Relaxed surfaces of Mn4Si7 (P-4c2)

Miller indices refer to the conventional cell with roughly a = 5.5 Å, c = 17.5 Å. A slab's termination, or an adsorbate's site, needn't be the most stable one. Unless it was free, the lattice is the bulk crystal's, which may come from another functional.

A (110) slab (48 Mn and 84 Si atoms, net moment 0.6 μB), relaxed in r2SCAN with the first 44 atoms held:
132
Lattice="7.7259 0 0 0 17.1934 0 0 0 25.2137" pbc="T T F"
Si 3.863 4.298 11.003
Si 7.565 1.946 11.087
Si 0.161 6.651 11.087
Si 4.319 9.277 11.364
Si 3.407 16.513 11.364
Si 0.628 11.738 11.578
Si 7.098 14.052 11.578
Mn 1.931 1.119 11.651
Mn 5.794 3.291 11.651
Mn 1.931 5.306 11.651
Mn 5.794 7.478 11.651
Mn 1.931 9.715 11.651
Si 3.235 11.738 11.724
Mn 5.794 11.887 11.651
Mn 1.931 13.903 11.651
Si 4.491 14.052 11.724
Mn 5.794 16.075 11.651
Si 7.27 9.277 11.938
Si 0.456 16.513 11.938
Si 4.024 1.946 12.216
Si 3.702 6.651 12.216
Si 0 4.298 12.299
Si 2.004 3.141 12.954
Si 5.722 5.455 12.954
Si 6.082 0.68 13.127
Si 1.644 7.916 13.127
Si 5.23 10.543 13.422
Si 2.496 15.247 13.422
Mn 3.863 0 13.583
Mn 0 2.24 13.583
Mn 3.863 4.298 13.583
Mn 0 6.357 13.583
Mn 3.863 8.597 13.583
Mn 0 10.836 13.583
Si 1.283 12.895 13.583
Mn 3.863 12.895 13.583
Si 6.443 12.895 13.583
Mn 0 14.954 13.583
Si 2.496 10.543 13.743
Si 5.23 15.247 13.743
Si 1.644 0.68 14.039
Si 6.082 7.916 14.039
Si 5.722 3.141 14.211
Si 2.004 5.455 14.211
Si 3.596 1.745 7.318
Si 0 4.298 7.256
Si 4.13 6.852 7.318
Si 0.595 9.657 7.509
Si 4.44 11.68 7.523
Si 3.286 14.11 7.523
Si 7.131 16.133 7.509
Si 7.056 11.854 7.628
Si 0.67 13.936 7.628
Mn 1.903 11.844 7.703
Mn 5.823 13.946 7.703
Mn 5.793 0.953 7.82
Mn 1.933 7.643 7.82
Mn 5.874 9.675 7.755
Mn 1.852 16.115 7.755
Mn 1.91 3.185 7.953
Mn 5.816 5.412 7.953
Si 3.649 9.146 8.212
Si 4.076 16.644 8.212
Si 3.863 4.298 8.296
Si 0.082 1.986 8.421
Si 7.644 6.61 8.421
Si 5.833 3.203 8.944
Si 1.893 5.394 8.944
Si 2.111 0.837 9.198
Si 5.615 7.76 9.198
Si 1.45 10.55 9.574
Si 2.596 12.926 9.646
Si 5.13 12.864 9.646
Si 6.276 15.24 9.574
Mn 3.886 2.241 9.737
Mn 0 4.298 9.737
Mn 3.84 6.356 9.737
Mn 0.043 8.614 9.699
Mn 3.891 10.865 9.707
Mn 0 12.895 9.674
Mn 3.835 14.925 9.707
Mn 7.683 17.176 9.699
Si 6.456 10.652 9.823
Si 1.269 15.139 9.823
Si 5.539 0.749 10.338
Si 2.187 7.847 10.338
Si 1.869 3.157 10.435
Si 5.857 5.44 10.435
Si 0 4.298 14.803
Si 3.719 1.969 14.86
Si 4.007 6.627 14.86
Si 0.596 9.473 15.32
Si 7.13 16.318 15.32
Mn 5.776 1.085 15.52
Mn 1.961 3.293 15.495
Mn 5.765 5.304 15.495
Mn 1.95 7.512 15.52
Mn 5.804 9.76 15.519
Si 4.517 11.802 15.52
Si 3.209 13.988 15.52
Mn 1.921 16.03 15.519
Si 7.065 11.74 15.619
Mn 1.947 11.871 15.551
Mn 5.779 13.919 15.551
Si 0.661 14.05 15.619
Si 3.445 9.349 15.718
Si 4.281 16.441 15.718
Si 0.113 2.017 16.105
Si 7.613 6.579 16.105
Si 3.863 4.298 16.408
Si 2.087 0.741 16.83
Si 5.639 7.856 16.83
Si 5.848 3.108 16.897
Si 1.878 5.489 16.897
Mn 0 4.298 17.254
Mn 3.852 2.075 17.414
Mn 3.874 6.522 17.414
Mn 0 12.895 17.433
Mn 0.066 8.64 17.477
Si 1.228 10.799 17.534
Mn 3.799 10.784 17.539
Mn 3.927 15.006 17.539
Si 6.498 14.991 17.534
Mn 7.66 17.15 17.477
Si 5.236 0.081 17.732
Si 2.49 8.516 17.732
Si 6.369 10.652 17.741
Si 2.485 12.867 17.685
Si 5.241 12.923 17.685
Si 1.356 15.138 17.741
Si 1.769 3.009 17.955
Si 5.957 5.588 17.955

A (110) slab (48 Mn and 84 Si atoms, net moment 0.1 μB), relaxed in r2SCAN with the first 44 atoms held:
132
Lattice="7.7259 0 0 0 17.1934 0 0 0 25.2137" pbc="T T F"
Si 3.863 4.298 11.003
Si 7.565 1.946 11.087
Si 0.161 6.651 11.087
Si 4.319 9.277 11.364
Si 3.407 16.513 11.364
Si 0.628 11.738 11.578
Si 7.098 14.052 11.578
Mn 1.931 1.119 11.651
Mn 5.794 3.291 11.651
Mn 1.931 5.306 11.651
Mn 5.794 7.478 11.651
Mn 1.931 9.715 11.651
Si 3.235 11.738 11.724
Mn 5.794 11.887 11.651
Mn 1.931 13.903 11.651
Si 4.491 14.052 11.724
Mn 5.794 16.075 11.651
Si 7.27 9.277 11.938
Si 0.456 16.513 11.938
Si 4.024 1.946 12.216
Si 3.702 6.651 12.216
Si 0 4.298 12.299
Si 2.004 3.141 12.954
Si 5.722 5.455 12.954
Si 6.082 0.68 13.127
Si 1.644 7.916 13.127
Si 5.23 10.543 13.422
Si 2.496 15.247 13.422
Mn 3.863 0 13.583
Mn 0 2.24 13.583
Mn 3.863 4.298 13.583
Mn 0 6.357 13.583
Mn 3.863 8.597 13.583
Mn 0 10.836 13.583
Si 1.283 12.895 13.583
Mn 3.863 12.895 13.583
Si 6.443 12.895 13.583
Mn 0 14.954 13.583
Si 2.496 10.543 13.743
Si 5.23 15.247 13.743
Si 1.644 0.68 14.039
Si 6.082 7.916 14.039
Si 5.722 3.141 14.211
Si 2.004 5.455 14.211
Si 3.605 1.779 7.299
Si 0 4.298 7.265
Si 4.12 6.818 7.299
Si 0.593 9.614 7.52
Si 4.469 11.665 7.533
Si 3.257 14.125 7.533
Si 7.133 16.176 7.52
Si 7.065 11.842 7.628
Si 0.661 13.949 7.628
Mn 1.901 11.852 7.678
Mn 5.825 13.939 7.678
Mn 5.774 0.98 7.823
Mn 1.952 7.617 7.823
Mn 5.875 9.669 7.769
Mn 1.85 16.121 7.769
Mn 1.906 3.183 7.961
Mn 5.82 5.414 7.961
Si 3.863 4.298 8.312
Si 3.668 9.074 8.288
Si 4.058 16.716 8.288
Si 0.073 1.958 8.377
Si 7.653 6.639 8.377
Si 5.841 3.198 8.94
Si 1.885 5.399 8.94
Si 2.091 0.86 9.191
Si 5.635 7.737 9.191
Si 1.451 10.549 9.567
Si 2.594 12.924 9.645
Si 5.132 12.866 9.645
Si 6.275 15.241 9.567
Mn 3.885 2.236 9.738
Mn 0 4.298 9.743
Mn 3.841 6.361 9.738
Mn 0.039 8.618 9.712
Mn 3.885 10.865 9.708
Mn 0 12.895 9.673
Mn 3.841 14.925 9.708
Mn 7.686 17.172 9.712
Si 6.457 10.651 9.824
Si 1.269 15.139 9.824
Si 5.544 0.747 10.329
Si 2.182 7.85 10.329
Si 1.867 3.159 10.434
Si 5.859 5.437 10.434
Si 0 4.298 14.803
Si 3.721 1.968 14.856
Si 4.005 6.629 14.856
Si 0.589 9.467 15.316
Si 7.137 16.323 15.316
Mn 5.778 1.087 15.528
Mn 1.963 3.289 15.497
Mn 5.763 5.308 15.497
Mn 1.948 7.509 15.528
Mn 5.807 9.759 15.521
Si 4.519 11.803 15.518
Si 3.206 13.987 15.518
Mn 1.919 16.032 15.521
Si 7.067 11.74 15.618
Mn 1.949 11.872 15.552
Mn 5.777 13.918 15.552
Si 0.659 14.05 15.618
Si 3.446 9.35 15.716
Si 4.28 16.44 15.716
Si 0.108 2.026 16.11
Si 7.618 6.57 16.11
Si 3.863 4.298 16.4
Si 2.081 0.755 16.81
Si 5.645 7.842 16.81
Si 5.847 3.117 16.896
Si 1.879 5.48 16.896
Mn 0 4.298 17.251
Mn 3.855 2.072 17.423
Mn 3.87 6.524 17.423
Mn 0 12.895 17.434
Mn 0.066 8.639 17.49
Si 1.23 10.8 17.534
Mn 3.8 10.783 17.534
Mn 3.926 15.007 17.534
Si 6.496 14.99 17.534
Mn 7.66 17.151 17.49
Si 5.234 0.07 17.734
Si 2.492 8.527 17.734
Si 6.371 10.66 17.741
Si 2.493 12.868 17.688
Si 5.233 12.922 17.688
Si 1.355 15.13 17.741
Si 1.766 3.011 17.96
Si 5.96 5.585 17.96
